Relaxed point defects in Sr4Zr4O11 (Pm)

Each is one defect in a periodic cell, named by the atoms that it adds and removes. Nearby atoms may have rearranged, and its site needn't be the most stable one. Unless it was free, the lattice is the bulk crystal's, which may come from another functional.

One interstitial Br atom (BrO44Sr16Zr16), relaxed in r2SCAN with the lattice free:
77
Lattice="11.6741 0 0.0105 5.8341 8.3383 5.825 5.8341 -8.3382 5.8251" pbc="T T T"
O 4.53 1.511 1.106
O 1.616 1.49 1.416
O 1.657 -1.879 1.452
O 7.508 -1.734 1.504
O 7.475 1.855 1.46
Sr 8.936 0.115 2.626
Zr 5.806 2.087 2.737
Zr 11.735 2.087 2.742
Zr 5.88 -2.089 2.784
Zr 11.674 -2.068 2.791
Sr 3.096 -0.101 2.762
Sr 8.645 -4.173 2.928
O 5.764 -0.012 3.159
O 11.544 0.006 3.17
Sr 14.417 4.165 3.336
O 4.205 -2.406 4.02
O 10.078 2.462 4.019
O 10.02 -2.327 4.072
O 4.217 2.323 4.079
O 7.115 2.472 4.34
O 7.115 5.858 4.34
O 7.136 -6.003 4.431
O 12.984 -6.002 4.386
O 7.136 -2.343 4.431
O 12.984 -2.344 4.386
O 12.979 2.327 4.427
O 12.979 6.003 4.427
O 8.583 0.192 5.064
O 14.535 -0.034 5.297
Zr 8.771 -6.668 5.613
Sr 5.724 -4.173 5.603
Sr 11.717 -4.173 5.566
Zr 8.771 -1.678 5.613
Zr 8.78 2.209 5.648
Zr 8.78 6.122 5.648
Zr 14.623 -6.233 5.67
Zr 14.623 -2.113 5.67
Sr 5.946 0.054 5.684
Sr 11.899 0.072 5.697
Zr 14.628 2.007 5.733
Sr 5.771 4.165 5.704
Sr 11.613 4.165 5.683
Zr 14.628 6.323 5.733
Br 8.809 -4.173 6.357
O 16.24 -6.488 6.939
O 16.24 -1.858 6.939
O 10.364 -1.519 6.931
O 10.403 1.881 6.913
O 10.403 6.449 6.913
O 16.249 1.779 6.96
O 16.249 6.551 6.96
O 7.45 -1.498 7.241
O 13.309 -1.863 7.285
O 13.342 1.726 7.329
O 7.491 1.871 7.277
O 11.615 -4.173 8.107
O 17.804 -4.173 8.168
O 11.877 4.165 8.249
O 17.535 4.165 8.317
Sr 14.77 -0.123 8.451
Zr 11.64 -2.095 8.562
Zr 17.569 -2.096 8.568
Sr 8.93 0.093 8.587
Zr 11.714 2.081 8.609
Zr 17.508 2.06 8.616
Sr 14.387 -4.173 8.657
Sr 20.26 4.165 8.694
O 11.598 0.004 8.984
O 17.378 -0.015 8.995
O 15.912 -2.471 9.844
O 10.039 2.398 9.845
O 10.051 -2.331 9.904
O 15.854 2.319 9.897
O 14.417 -0.2 10.889
O 20.369 0.026 11.122
Sr 11.78 -0.062 11.51
Sr 17.733 -0.08 11.522
